Relaxed structures: R-3m CdCl2(0001) on P21/m PbTi3O7(001)

2 cells of CdCl2(0001) on 1 of PbTi3O7(001), with [1-210] along [010]; the film is strained by −0.8% and −1.0% in the plane and +1.2% along its normal. The learned potential PET-MAD placed the film on the substrate, for up to three pairs of terminations. DFT then relaxed up to 6 Å on each side of the interface, with the rest of the substrate held and the rest of the film rigid, and the same atoms of each slab alone.

The interface (8 Cd, 16 Cl, 28 O, 4 Pb and 12 Ti atoms), relaxed in r2SCAN+rVV10:
68
Lattice="3.8079 0 0 0 6.5848 0 0 0 56" pbc="T T F"
O 2.854 1.172 6.611
Pb 0.947 2.668 6.864
O 2.854 4.562 7.77
Ti 2.851 6.394 7.817
O 0.948 6.572 8.108
O 0.948 2.515 9.175
O 2.852 0.556 9.634
Ti 0.949 0.778 9.9
Pb 2.853 3.824 10.021
O 0.948 5.472 10.623
O 0.949 1.133 11.795
Ti 0.952 5.727 12.416
O 0.952 3.81 12.704
O 2.856 5.806 12.82
Ti 0.952 2.176 13.385
O 2.856 1.917 13.846
O 0.952 0.093 14.294
Ti 2.856 6.419 14.756
O 0.952 2.789 15.32
O 2.856 4.785 15.436
Ti 2.856 2.868 15.724
O 2.856 0.895 16.348
O 2.856 3.151 17.522
Pb 0.952 4.875 17.773
Ti 2.856 1.275 18.304
O 0.952 1.482 18.591
O 2.856 6.071 18.792
O 0.952 4.048 19.961
O 2.856 2.053 20.162
Ti 0.952 2.26 20.449
Pb 2.856 5.244 20.98
O 0.952 0.384 21.231
O 0.954 2.618 22.402
Ti 0.954 0.656 23.048
O 0.954 5.313 23.25
O 2.858 0.692 23.483
Ti 0.955 3.704 23.939
O 2.858 3.559 24.373
O 0.954 1.56 24.912
Ti 2.859 1.212 25.471
O 0.955 4.295 25.865
Ti 2.857 4.243 26.164
O 2.859 6.225 26.238
O 2.859 2.532 26.805
Cl 0.967 1.108 28.872
Cl 2.874 4.633 28.922
Cd 2.872 2.314 30.118
Cd 0.97 5.673 30.512
Cl 0.97 3.384 31.678
Cl 2.874 0.224 31.85
Cl 2.882 2.375 34.74
Cl 0.978 5.668 34.74
Cd 2.882 0.18 36.197
Cd 0.978 3.473 36.197
Cl 0.978 1.278 37.653
Cl 2.882 4.57 37.653
Cl 2.882 0.18 40.601
Cl 0.978 3.473 40.601
Cd 0.978 1.278 42.057
Cd 2.882 4.57 42.057
Cl 2.882 2.375 43.514
Cl 0.978 5.668 43.514
Cl 0.975 1.284 46.463
Cl 2.879 4.577 46.463
Cd 2.877 2.381 47.916
Cd 0.973 5.673 47.916
Cl 2.876 0.186 49.376
Cl 0.972 3.479 49.376

The strained slab of R-3m CdCl2(0001) alone (8 Cd and 16 Cl atoms), relaxed in r2SCAN+rVV10:
24
Lattice="3.8079 0 0 0 6.5848 0 0 0 33.6" pbc="T T F"
Cl 0.987 1.28 6.537
Cl 2.894 4.572 6.54
Cd 2.891 2.378 7.996
Cd 0.988 5.67 8.001
Cl 2.892 0.183 9.453
Cl 0.988 3.472 9.453
Cl 2.894 2.384 12.427
Cl 0.99 5.676 12.427
Cd 2.894 0.189 13.884
Cd 0.99 3.481 13.884
Cl 0.99 1.286 15.34
Cl 2.894 4.579 15.34
Cl 2.894 0.189 18.288
Cl 0.99 3.481 18.288
Cd 0.99 1.286 19.744
Cd 2.894 4.579 19.744
Cl 2.894 2.384 21.201
Cl 0.99 5.676 21.201
Cl 0.987 1.293 24.15
Cl 2.891 4.585 24.15
Cd 2.889 2.39 25.603
Cd 0.985 5.682 25.603
Cl 2.888 0.195 27.063
Cl 0.984 3.487 27.063

The interface (8 Cd, 16 Cl, 28 O, 4 Pb and 12 Ti atoms), relaxed in r2SCAN+rVV10:
68
Lattice="3.8079 0 0 0 6.5848 0 0 0 57.6" pbc="T T F"
O 0.955 0.889 7.137
O 0.955 3.872 7.616
Ti 0.956 5.826 7.864
O 2.858 5.766 8.157
Ti 0.956 2.302 8.414
O 2.858 1.983 8.996
O 0.954 6.561 9.623
Ti 2.859 6.417 10.033
O 0.954 2.863 10.414
O 2.86 4.82 10.746
Ti 2.854 2.895 10.88
O 2.855 0.94 11.543
O 2.856 3.151 12.703
Pb 0.952 4.875 12.953
Ti 2.856 1.275 13.485
O 0.952 1.482 13.772
O 2.856 6.071 13.973
O 0.952 4.048 15.142
O 2.856 2.053 15.343
Ti 0.952 2.26 15.63
Pb 2.856 5.244 16.161
O 0.952 0.384 16.412
O 0.952 2.64 17.585
Ti 0.952 0.667 18.209
O 0.952 5.335 18.498
O 2.856 0.746 18.613
Ti 0.952 3.701 19.178
O 2.856 3.442 19.639
O 0.952 1.618 20.088
Ti 2.856 1.359 20.549
O 0.952 4.314 21.114
O 2.856 6.31 21.229
Ti 2.856 4.393 21.518
O 2.856 2.405 22.142
O 2.856 4.647 23.319
Pb 0.952 6.277 23.907
Ti 2.856 2.762 24.039
O 0.952 2.981 24.32
O 2.856 1.019 24.741
O 2.856 3.54 25.843
Ti 0.952 3.715 26.134
O 0.952 5.56 26.179
Pb 2.856 0.826 27.051
O 0.952 2.341 27.331
Cl 2.853 3.443 29.912
Cl 0.949 0.043 29.963
Cd 0.949 2.31 31.291
Cd 2.853 5.569 31.477
Cl 2.853 1.234 32.795
Cl 0.949 4.452 32.875
Cl 0.95 2.295 35.799
Cl 2.854 5.587 35.799
Cd 2.854 1.197 37.256
Cd 0.95 4.489 37.256
Cl 0.95 0.1 38.712
Cl 2.854 3.392 38.712
Cl 2.854 1.197 41.66
Cl 0.95 4.489 41.66
Cd 0.95 0.1 43.116
Cd 2.854 3.392 43.116
Cl 0.95 2.295 44.573
Cl 2.854 5.587 44.573
Cl 0.947 0.093 47.522
Cl 2.851 3.385 47.522
Cd 0.945 2.289 48.976
Cd 2.849 5.581 48.976
Cl 2.849 1.191 50.435
Cl 0.945 4.484 50.435
